Relaxed structures from a DFT study of the ligand transfer F* + SiCl4 → Cl* + SiFCl3, which hands Cl to the added Al atom (originally bonded to 5 F; already with 2 Cl in place of as many F) on α-AlF3(01-12) with one added AlF3 unit

They can include metastable forms and reference structures, such as a clean host or a free molecule. Learned potentials proposed many of the starting structures, and made any amorphous part.

A slab (Al49Cl6F145Si), relaxed in r2SCAN+rVV10 with the first 56 atoms held:
201
Lattice="13.872 0 0 0.5614 13.8607 0 0 0 27.5" pbc="T T F"
F 6.68 0.451 6
F 13.616 0.451 6.001
F 3.353 3.916 6
F 10.285 3.914 6.001
F 6.958 7.379 6.001
F 13.898 7.383 6
F 3.633 10.847 6
F 10.57 10.849 6
F 1.965 0.369 7.363
F 8.901 0.369 7.363
F 3.991 1.794 7.396
F 10.927 1.794 7.397
F 5.574 3.834 7.363
F 12.509 3.834 7.362
F 0.663 5.26 7.395
F 7.6 5.259 7.396
F 2.246 7.3 7.363
F 9.181 7.299 7.362
F 4.272 8.725 7.396
F 11.207 8.725 7.395
F 5.854 10.765 7.363
F 12.791 10.765 7.363
F 0.944 12.19 7.396
F 7.88 12.19 7.396
Al 0.153 0.141 7.579
Al 7.089 0.141 7.579
Al 3.762 3.606 7.579
Al 10.697 3.606 7.58
Al 0.434 7.072 7.579
Al 7.37 7.071 7.579
Al 4.042 10.536 7.579
Al 10.978 10.537 7.579
Al 3.605 0.18 7.966
Al 10.541 0.18 7.967
Al 0.277 3.646 7.966
Al 7.214 3.645 7.967
Al 3.886 7.111 7.966
Al 10.822 7.111 7.965
Al 0.559 10.576 7.966
Al 7.494 10.576 7.966
F 6.93 1.913 8.076
F 13.866 1.913 8.076
F 2.002 3.298 8.083
F 8.938 3.297 8.086
F 3.603 5.378 8.076
F 10.539 5.378 8.075
F 5.611 6.763 8.085
F 12.546 6.763 8.082
F 7.211 8.843 8.075
F 14.147 8.843 8.077
F 2.283 10.227 8.084
F 9.219 10.228 8.083
F 3.883 12.308 8.076
F 10.819 12.308 8.077
F 5.891 13.693 8.084
F 12.827 13.693 8.084
F 4.104 3.345 9.45
F 11.036 3.348 9.417
F 0.796 6.834 9.44
F 7.748 6.804 9.423
F 4.419 10.259 9.42
F 11.35 10.27 9.426
F 8.037 13.735 9.422
F 1.079 13.759 9.455
F 3.293 0.619 9.606
F 10.246 0.607 9.62
F 6.951 4.066 9.624
F 13.886 4.061 9.604
F 3.563 7.535 9.611
F 10.517 7.538 9.615
F 7.178 10.996 9.617
F 14.119 10.958 9.624
F 4.566 12.394 10.843
F 5.473 0.595 10.856
F 12.405 0.603 10.941
F 7.65 2.009 10.905
F 4.279 5.472 10.865
F 11.206 5.487 10.89
F 5.731 7.524 10.862
F 12.67 7.561 10.932
F 7.874 8.945 10.893
F 2.405 10.973 10.885
F 9.336 10.995 10.885
F 11.493 12.41 10.879
F 0.69 2.005 10.984
F 2.134 4.047 11.049
F 9.079 4.091 10.97
F 0.942 8.925 10.971
Al 7.22 0.275 11.141
Al 10.817 3.738 11.146
Al 7.477 7.201 11.138
Al 4.155 10.663 11.136
Al 11.091 10.675 11.142
Al 0.285 0.254 11.213
Al 3.913 3.731 11.198
Al 0.545 7.195 11.19
Al 3.757 0.264 11.312
Al 0.383 3.746 11.326
Al 4.016 7.197 11.337
Al 10.683 0.281 11.356
Al 7.366 3.738 11.378
Al 10.952 7.219 11.351
Al 0.689 10.659 11.37
Al 7.624 10.674 11.355
F 12.511 3.361 11.478
F 13.98 5.507 11.537
F 3.517 2.015 11.64
F 10.402 2.043 11.624
F 5.642 3.358 11.562
F 7.088 5.502 11.624
F 2.27 6.856 11.608
F 9.196 6.886 11.606
F 3.771 8.966 11.61
F 10.685 8.981 11.617
F 12.801 10.344 11.625
F 5.871 10.351 11.619
F 7.378 12.439 11.618
F 14.312 12.405 11.604
F 2.586 13.775 11.597
F 9.488 13.799 11.611
F 6.892 0.733 12.889
F 3.841 4.215 12.922
F 10.702 4.197 12.929
F 7.156 7.659 12.872
F 3.849 11.15 12.881
F 10.776 11.146 12.88
F 0.046 0.579 12.966
F 14.15 7.493 12.992
F 4.761 13.77 13.014
F 7.724 3.483 13.117
F 0.418 3.665 13.077
F 4.408 6.948 13.051
F 11.336 6.955 13.07
F 1.08 10.396 13.09
F 7.997 10.408 13.085
F 11.605 13.851 13.069
F 2.186 0.647 14.349
F 4.364 2.064 14.289
F 9.302 7.605 14.343
F 9.058 0.64 14.408
F 11.259 2.147 14.37
F 2.372 7.533 14.435
F 4.529 9.069 14.375
F 11.47 9.092 14.424
F 12.925 11.059 14.44
F 8.141 12.538 14.44
Al 7.321 0.415 14.534
F 2.279 3.38 14.49
F 7.898 5.607 14.48
Al 7.571 7.338 14.518
Al 4.245 10.803 14.529
Al 11.185 10.83 14.529
F 5.986 11.034 14.457
F 1.283 12.473 14.453
Al 10.951 3.865 14.612
F 5.766 4.094 14.599
Al 0.419 0.331 14.727
Al 4.02 3.818 14.668
Al 0.643 7.306 14.715
Al 3.923 0.378 14.757
F 0.875 5.513 14.769
Al 10.833 0.398 14.891
F 0.088 2.065 14.86
Al 0.581 3.747 14.873
Al 4.148 7.306 14.872
Al 11.038 7.351 14.88
Al 0.823 10.781 14.929
Al 7.759 10.78 14.927
Al 7.517 3.853 14.986
F 5.676 0.08 15.132
F 9.322 3.506 15.109
F 12.662 4.096 15.086
F 3.766 5.537 15.072
F 10.719 5.551 15.086
F 5.946 6.99 15.067
F 12.819 7.027 15.14
F 0.472 9.01 15.101
F 7.436 8.98 15.142
F 2.644 10.467 15.142
F 9.556 10.479 15.101
F 4.135 12.488 15.148
F 13.139 13.857 15.063
F 7.197 2.038 15.181
F 11.02 12.464 15.151
F 3.591 0.974 16.413
F 3.723 3.381 16.404
F 10.544 0.883 16.46
F 10.68 7.749 16.46
F 3.937 7.761 16.463
F 0.525 11.144 16.528
F 7.477 11.196 16.514
F 1.161 3.456 16.585
F 7.36 4.242 16.594
Cl 0.927 0.497 16.998
Al 2.477 2.257 17.135
Cl 1.298 7.035 17.247
Cl 12.338 5.534 18.141
Si 13.599 7.032 18.615
Cl 12.741 8.835 18.564
Cl 2.734 2.494 19.18
Cl 0.59 6.668 20.39

A slab (Al49Cl6F145Si), relaxed in r2SCAN+rVV10 with the first 56 atoms held:
201
Lattice="13.872 0 0 0.5614 13.8607 0 0 0 27.5" pbc="T T F"
F 6.68 0.451 6
F 13.616 0.451 6.001
F 3.353 3.916 6
F 10.285 3.914 6.001
F 6.958 7.379 6.001
F 13.898 7.383 6
F 3.633 10.847 6
F 10.57 10.849 6
F 1.965 0.369 7.363
F 8.901 0.369 7.363
F 3.991 1.794 7.396
F 10.927 1.794 7.397
F 5.574 3.834 7.363
F 12.509 3.834 7.362
F 0.663 5.26 7.395
F 7.6 5.259 7.396
F 2.246 7.3 7.363
F 9.181 7.299 7.362
F 4.272 8.725 7.396
F 11.207 8.725 7.395
F 5.854 10.765 7.363
F 12.791 10.765 7.363
F 0.944 12.19 7.396
F 7.88 12.19 7.396
Al 0.153 0.141 7.579
Al 7.089 0.141 7.579
Al 3.762 3.606 7.579
Al 10.697 3.606 7.58
Al 0.434 7.072 7.579
Al 7.37 7.071 7.579
Al 4.042 10.536 7.579
Al 10.978 10.537 7.579
Al 3.605 0.18 7.966
Al 10.541 0.18 7.967
Al 0.277 3.646 7.966
Al 7.214 3.645 7.967
Al 3.886 7.111 7.966
Al 10.822 7.111 7.965
Al 0.559 10.576 7.966
Al 7.494 10.576 7.966
F 6.93 1.913 8.076
F 13.866 1.913 8.076
F 2.002 3.298 8.083
F 8.938 3.297 8.086
F 3.603 5.378 8.076
F 10.539 5.378 8.075
F 5.611 6.763 8.085
F 12.546 6.763 8.082
F 7.211 8.843 8.075
F 14.147 8.843 8.077
F 2.283 10.227 8.084
F 9.219 10.228 8.083
F 3.883 12.308 8.076
F 10.819 12.308 8.077
F 5.891 13.693 8.084
F 12.827 13.693 8.084
F 11.04 3.349 9.42
F 0.808 6.826 9.412
F 7.745 6.8 9.421
F 4.416 10.258 9.42
F 11.351 10.268 9.425
F 4.095 3.348 9.454
F 8.024 13.748 9.45
F 1.085 13.767 9.456
F 3.311 0.618 9.609
F 10.247 0.608 9.618
F 13.889 4.047 9.609
F 6.952 4.052 9.626
F 3.558 7.536 9.61
F 10.5 7.538 9.611
F 7.178 10.993 9.617
F 14.119 10.968 9.623
F 4.569 12.392 10.846
F 5.482 0.598 10.909
F 12.411 0.604 10.931
F 4.266 5.473 10.869
F 11.203 5.489 10.886
F 5.724 7.522 10.859
F 12.659 7.569 10.886
F 0.942 8.931 10.934
F 7.871 8.938 10.885
F 2.404 10.973 10.891
F 9.339 10.992 10.885
F 11.504 12.407 10.872
F 0.692 2.018 11.024
F 7.65 2.001 10.952
F 9.078 4.088 10.969
Al 10.815 3.739 11.149
F 2.127 4.055 11.071
Al 0.536 7.206 11.133
Al 7.471 7.197 11.135
Al 4.157 10.661 11.137
Al 11.092 10.677 11.142
Al 0.289 0.256 11.213
Al 7.227 0.267 11.202
Al 3.91 3.729 11.204
Al 3.763 0.263 11.32
Al 10.689 0.279 11.349
Al 0.378 3.761 11.342
Al 4.01 7.197 11.337
Al 10.944 7.221 11.344
Al 7.363 3.734 11.382
Al 0.689 10.66 11.37
Al 7.625 10.666 11.353
F 12.513 3.367 11.493
F 13.966 5.528 11.498
F 3.509 2.015 11.644
F 10.409 2.042 11.623
F 5.636 3.361 11.562
F 7.081 5.501 11.614
F 2.253 6.866 11.597
F 9.19 6.886 11.608
F 3.765 8.965 11.61
F 10.685 8.982 11.615
F 5.869 10.341 11.618
F 12.803 10.338 11.624
F 7.378 12.421 11.631
F 14.316 12.402 11.61
F 2.588 13.773 11.591
F 9.506 13.783 11.615
F 3.841 4.21 12.928
F 10.702 4.211 12.928
F 14.1 7.523 12.922
F 7.144 7.65 12.87
F 3.842 11.141 12.882
F 10.786 11.149 12.884
F 0.047 0.573 12.96
F 6.947 0.676 12.975
F 4.752 13.763 13.02
F 7.72 3.504 13.116
F 0.393 3.79 13.112
F 4.404 6.948 13.05
F 11.329 6.961 13.062
F 1.065 10.357 13.096
F 8.005 10.374 13.076
F 11.627 13.842 13.056
F 2.186 0.643 14.338
F 4.344 2.069 14.297
F 11.281 2.159 14.319
F 9.095 0.638 14.419
F 2.343 7.508 14.353
F 9.291 7.592 14.375
F 4.52 9.06 14.399
F 11.454 9.088 14.415
F 5.981 11.028 14.43
F 1.287 12.459 14.437
F 8.133 12.494 14.427
F 2.26 3.417 14.498
F 7.878 5.607 14.459
Al 7.549 7.329 14.518
Al 4.245 10.8 14.527
Al 11.183 10.831 14.536
F 12.932 11.021 14.459
Al 10.952 3.865 14.61
F 5.753 4.105 14.62
Al 0.619 7.318 14.594
Al 0.429 0.327 14.714
Al 7.359 0.381 14.682
Al 4.011 3.817 14.678
Al 3.921 0.374 14.755
F 0.106 2.075 14.827
Al 10.864 0.411 14.864
Al 0.571 3.768 14.911
Al 4.117 7.299 14.875
Al 11.033 7.352 14.886
Al 0.832 10.77 14.939
Al 7.753 10.761 14.908
Al 7.514 3.857 14.973
F 0.878 5.57 14.952
F 13.158 13.844 15.033
F 7.18 2.074 15.15
F 9.327 3.503 15.102
F 12.657 4.097 15.134
F 3.75 5.533 15.069
F 10.726 5.552 15.083
F 5.919 6.996 15.093
F 12.831 7.037 15.102
F 7.42 8.967 15.124
F 2.644 10.46 15.139
F 9.556 10.481 15.112
F 5.65 0.078 15.15
F 0.524 8.961 15.172
F 4.128 12.48 15.153
F 11.041 12.469 15.158
F 10.668 0.94 16.437
F 3.563 0.979 16.406
F 3.696 3.38 16.419
F 3.784 7.734 16.449
F 10.735 7.741 16.478
F 7.433 11.097 16.509
F 0.539 11.152 16.53
F 1.141 3.437 16.608
F 7.389 4.285 16.579
Cl 0.906 0.481 16.982
Al 2.454 2.24 17.145
Cl 8.602 13.78 17.105
Cl 6.122 2.198 18.443
Cl 5.622 12.906 18.401
Si 6.636 0.272 18.603
Cl 2.658 2.439 19.201
Cl 8.177 13.753 20.313

A slab (Al49Cl6F145Si), relaxed in r2SCAN+rVV10 with the first 56 atoms held:
201
Lattice="13.872 0 0 0.5614 13.8607 0 0 0 27.5" pbc="T T F"
F 6.68 0.451 6
F 13.616 0.451 6.001
F 3.353 3.916 6
F 10.285 3.914 6.001
F 6.958 7.379 6.001
F 13.898 7.383 6
F 3.633 10.847 6
F 10.57 10.849 6
F 1.965 0.369 7.363
F 8.901 0.369 7.363
F 3.991 1.794 7.396
F 10.927 1.794 7.397
F 5.574 3.834 7.363
F 12.509 3.834 7.362
F 0.663 5.26 7.395
F 7.6 5.259 7.396
F 2.246 7.3 7.363
F 9.181 7.299 7.362
F 4.272 8.725 7.396
F 11.207 8.725 7.395
F 5.854 10.765 7.363
F 12.791 10.765 7.363
F 0.944 12.19 7.396
F 7.88 12.19 7.396
Al 0.153 0.141 7.579
Al 7.089 0.141 7.579
Al 3.762 3.606 7.579
Al 10.697 3.606 7.58
Al 0.434 7.072 7.579
Al 7.37 7.071 7.579
Al 4.042 10.536 7.579
Al 10.978 10.537 7.579
Al 3.605 0.18 7.966
Al 10.541 0.18 7.967
Al 0.277 3.646 7.966
Al 7.214 3.645 7.967
Al 3.886 7.111 7.966
Al 10.822 7.111 7.965
Al 0.559 10.576 7.966
Al 7.494 10.576 7.966
F 6.93 1.913 8.076
F 13.866 1.913 8.076
F 2.002 3.298 8.083
F 8.938 3.297 8.086
F 3.603 5.378 8.076
F 10.539 5.378 8.075
F 5.611 6.763 8.085
F 12.546 6.763 8.082
F 7.211 8.843 8.075
F 14.147 8.843 8.077
F 2.283 10.227 8.084
F 9.219 10.228 8.083
F 3.883 12.308 8.076
F 10.819 12.308 8.077
F 5.891 13.693 8.084
F 12.827 13.693 8.084
F 4.104 3.345 9.449
F 11.036 3.348 9.417
F 0.797 6.834 9.44
F 7.748 6.804 9.423
F 4.419 10.259 9.42
F 11.35 10.27 9.425
F 8.037 13.735 9.422
F 1.079 13.759 9.455
F 3.294 0.618 9.606
F 10.246 0.606 9.62
F 6.951 4.066 9.624
F 13.886 4.061 9.604
F 3.563 7.535 9.611
F 10.518 7.537 9.616
F 7.177 10.997 9.616
F 14.119 10.958 9.624
F 4.566 12.394 10.845
F 5.473 0.594 10.857
F 12.405 0.602 10.942
F 7.651 2.009 10.904
F 4.278 5.472 10.866
F 11.207 5.487 10.893
F 5.73 7.523 10.862
F 12.67 7.562 10.933
F 7.874 8.945 10.89
F 2.406 10.973 10.885
F 9.335 10.995 10.883
F 11.493 12.41 10.88
F 0.69 2.006 10.984
F 2.133 4.047 11.05
F 9.08 4.091 10.97
F 0.942 8.924 10.971
Al 7.22 0.275 11.141
Al 10.817 3.737 11.147
Al 7.477 7.201 11.138
Al 4.155 10.662 11.137
Al 11.091 10.675 11.142
Al 0.286 0.254 11.213
Al 3.913 3.731 11.197
Al 0.545 7.195 11.191
Al 3.758 0.264 11.313
Al 0.383 3.746 11.326
Al 4.016 7.197 11.338
Al 10.683 0.281 11.357
Al 7.366 3.737 11.378
Al 10.952 7.219 11.351
Al 0.69 10.659 11.37
Al 7.623 10.674 11.354
F 12.511 3.36 11.477
F 13.979 5.507 11.536
F 3.517 2.014 11.64
F 10.402 2.042 11.625
F 5.642 3.358 11.561
F 7.088 5.502 11.625
F 2.269 6.856 11.609
F 9.196 6.886 11.606
F 3.771 8.966 11.61
F 10.685 8.981 11.617
F 12.801 10.344 11.625
F 5.871 10.35 11.619
F 7.378 12.439 11.618
F 14.313 12.405 11.604
F 2.586 13.774 11.597
F 9.488 13.798 11.612
F 6.895 0.736 12.89
F 3.84 4.212 12.92
F 10.703 4.194 12.93
F 7.155 7.66 12.871
F 3.849 11.146 12.884
F 10.772 11.145 12.878
F 0.047 0.581 12.965
F 14.15 7.492 12.995
F 4.762 13.769 13.014
F 7.727 3.482 13.116
F 0.414 3.668 13.079
F 4.405 6.951 13.052
F 11.338 6.957 13.07
F 1.085 10.392 13.088
F 7.994 10.404 13.083
F 11.602 13.851 13.071
F 2.188 0.649 14.348
F 4.364 2.064 14.289
F 9.302 7.608 14.336
F 9.059 0.638 14.422
F 11.256 2.145 14.374
F 2.371 7.535 14.444
F 4.523 9.069 14.389
F 11.472 9.092 14.431
F 12.925 11.061 14.418
F 1.288 12.473 14.445
F 8.139 12.538 14.428
Al 7.322 0.415 14.534
F 2.278 3.381 14.489
F 7.901 5.608 14.478
Al 7.572 7.339 14.517
Al 4.242 10.803 14.532
Al 11.186 10.83 14.525
F 5.984 11.03 14.461
Al 10.95 3.864 14.614
F 5.766 4.093 14.593
Al 0.421 0.33 14.724
Al 4.02 3.817 14.666
Al 0.641 7.307 14.719
Al 3.925 0.378 14.756
F 0.872 5.513 14.774
Al 10.837 0.395 14.895
F 0.088 2.064 14.86
Al 0.581 3.747 14.875
Al 4.149 7.302 14.876
Al 11.036 7.35 14.88
Al 0.819 10.784 14.922
Al 7.76 10.781 14.925
Al 7.516 3.855 14.985
F 5.677 0.079 15.133
F 9.321 3.508 15.115
F 12.661 4.093 15.092
F 3.765 5.534 15.068
F 10.719 5.55 15.084
F 5.947 6.988 15.063
F 12.817 7.03 15.146
F 0.471 9.013 15.104
F 7.438 8.98 15.147
F 2.64 10.471 15.15
F 9.556 10.479 15.096
F 4.135 12.489 15.148
F 13.142 13.853 15.059
F 7.196 2.039 15.183
F 11.024 12.461 15.154
F 3.593 0.972 16.413
F 3.723 3.379 16.401
F 10.556 0.877 16.467
F 3.94 7.747 16.47
F 10.666 7.741 16.459
F 0.508 11.155 16.517
F 7.483 11.204 16.51
F 1.162 3.454 16.586
F 7.358 4.249 16.592
Cl 0.929 0.494 16.996
Al 2.478 2.254 17.135
Cl 1.295 7.045 17.253
Cl 12.337 5.549 18.153
Cl 12.729 8.859 18.527
Si 13.59 7.058 18.612
Cl 2.736 2.492 19.179
Cl 0.569 6.726 20.399

A slab (Al49Cl3F144), relaxed in r2SCAN+rVV10 with the first 56 atoms held:
196
Lattice="13.872 0 0 0.5614 13.8607 0 0 0 27.5" pbc="T T F"
F 6.68 0.451 6
F 13.616 0.451 6.001
F 3.353 3.916 6
F 10.285 3.914 6.001
F 6.958 7.379 6.001
F 13.898 7.383 6
F 3.633 10.847 6
F 10.57 10.849 6
F 1.965 0.369 7.363
F 8.901 0.369 7.363
F 3.991 1.794 7.396
F 10.927 1.794 7.397
F 5.574 3.834 7.363
F 12.509 3.834 7.362
F 0.663 5.26 7.395
F 7.6 5.259 7.396
F 2.246 7.3 7.363
F 9.181 7.299 7.362
F 4.272 8.725 7.396
F 11.207 8.725 7.395
F 5.854 10.765 7.363
F 12.791 10.765 7.363
F 0.944 12.19 7.396
F 7.88 12.19 7.396
Al 0.153 0.141 7.579
Al 7.089 0.141 7.579
Al 3.762 3.606 7.579
Al 10.697 3.606 7.58
Al 0.434 7.072 7.579
Al 7.37 7.071 7.579
Al 4.042 10.536 7.579
Al 10.978 10.537 7.579
Al 3.605 0.18 7.966
Al 10.541 0.18 7.967
Al 0.277 3.646 7.966
Al 7.214 3.645 7.967
Al 3.886 7.111 7.966
Al 10.822 7.111 7.965
Al 0.559 10.576 7.966
Al 7.494 10.576 7.966
F 6.93 1.913 8.076
F 13.866 1.913 8.076
F 2.002 3.298 8.083
F 8.938 3.297 8.086
F 3.603 5.378 8.076
F 10.539 5.378 8.075
F 5.611 6.763 8.085
F 12.546 6.763 8.082
F 7.211 8.843 8.075
F 14.147 8.843 8.077
F 2.283 10.227 8.084
F 9.219 10.228 8.083
F 3.883 12.308 8.076
F 10.819 12.308 8.077
F 5.891 13.693 8.084
F 12.827 13.693 8.084
F 11.081 3.348 9.427
F 0.808 6.801 9.421
F 7.75 6.808 9.424
F 4.416 10.257 9.42
F 11.35 10.273 9.424
F 8.035 13.734 9.414
F 4.133 3.355 9.453
F 1.059 13.759 9.481
F 3.283 0.616 9.602
F 10.261 0.617 9.62
F 6.91 4.075 9.616
F 13.813 4.085 9.591
F 3.57 7.514 9.619
F 10.51 7.535 9.615
F 7.175 10.999 9.613
F 14.12 10.983 9.621
F 5.462 0.601 10.845
F 4.564 12.396 10.839
F 0.673 2.011 10.921
F 7.615 2.023 10.868
F 2.137 4.06 10.884
F 9.08 4.087 10.889
F 4.272 5.468 10.944
F 11.219 5.491 10.887
F 5.732 7.525 10.869
F 12.671 7.531 10.891
F 0.935 8.929 10.908
F 7.878 8.951 10.884
F 2.404 10.979 10.881
F 9.338 10.999 10.876
F 11.492 12.419 10.882
F 12.406 0.614 10.988
Al 7.21 0.283 11.128
Al 10.822 3.749 11.143
Al 0.551 7.199 11.137
Al 7.483 7.211 11.14
Al 4.155 10.668 11.137
Al 11.092 10.683 11.143
Al 3.89 3.728 11.208
Al 0.282 0.267 11.272
Al 3.75 0.263 11.309
Al 0.414 3.741 11.262
Al 7.361 3.749 11.348
Al 10.679 0.289 11.361
Al 4.022 7.207 11.355
Al 10.952 7.222 11.353
Al 0.69 10.668 11.365
Al 7.624 10.682 11.35
F 3.498 2.016 11.619
F 10.42 2.062 11.619
F 5.617 3.406 11.623
F 12.548 3.425 11.604
F 7.101 5.512 11.614
F 14.033 5.493 11.582
F 2.264 6.878 11.611
F 9.201 6.892 11.614
F 3.769 8.97 11.611
F 10.699 8.981 11.612
F 12.803 10.344 11.61
F 5.871 10.351 11.612
F 7.375 12.446 11.606
F 14.313 12.414 11.648
F 2.583 13.78 11.606
F 9.482 13.822 11.59
F 6.903 0.749 12.863
F 10.598 4.237 12.898
F 14.102 7.547 12.906
F 7.167 7.684 12.874
F 3.848 11.147 12.879
F 10.767 11.141 12.878
F 0.099 0.694 13.025
F 0.808 3.544 12.988
F 7.808 3.482 13.049
F 3.578 4.131 12.973
F 4.75 13.787 13.005
F 11.002 0.007 13.073
F 4.42 6.962 13.069
F 11.335 6.964 13.08
F 1.085 10.332 13.067
F 8.002 10.418 13.073
F 4.271 2.091 14.287
F 5.777 4.14 14.293
F 1.229 12.462 14.347
F 2.197 0.677 14.376
F 9.047 0.668 14.429
F 11.232 2.189 14.367
F 7.893 5.638 14.391
F 2.358 7.484 14.378
F 9.315 7.605 14.418
F 4.511 9.078 14.409
F 11.465 9.095 14.449
F 5.981 11.037 14.429
F 12.923 11.039 14.357
F 8.149 12.557 14.406
Al 7.317 0.437 14.518
Al 7.571 7.366 14.526
Al 4.238 10.819 14.535
Al 11.19 10.844 14.533
Al 10.906 3.89 14.561
Al 0.629 7.345 14.569
Al 0.601 3.781 14.679
Al 4.073 3.839 14.696
F 12.709 4.148 14.732
Al 3.901 0.377 14.759
F 0.871 5.549 14.799
Al 0.456 0.316 14.879
Al 10.826 0.417 14.906
Al 7.485 3.89 14.875
Al 4.146 7.323 14.898
Al 11.06 7.362 14.917
Al 0.814 10.801 14.902
Al 7.758 10.813 14.913
F 12.562 0.087 15.007
F 5.674 0.091 15.059
F 7.149 2.093 15.081
F 0.2 2.171 15.11
F 2.283 3.556 15.129
F 9.285 3.562 15.105
F 3.837 5.548 15.09
F 10.768 5.546 15.121
F 5.951 7.035 15.11
F 12.863 7.033 15.116
F 0.528 8.976 15.117
F 7.442 9.011 15.132
F 2.629 10.498 15.133
F 9.554 10.504 15.095
F 4.14 12.493 15.142
F 11.045 12.476 15.157
F 4.468 3.411 16.402
F 3.784 0.915 16.46
F 10.527 0.925 16.461
F 7.193 4.321 16.453
F 10.779 7.724 16.514
F 3.797 7.752 16.466
F 14.286 11.069 16.485
F 7.459 11.242 16.49
Cl 0.919 0.078 16.956
Al 4.38 2.122 17.612
Cl 6.272 1.458 18.161
Cl 2.912 2.685 18.957
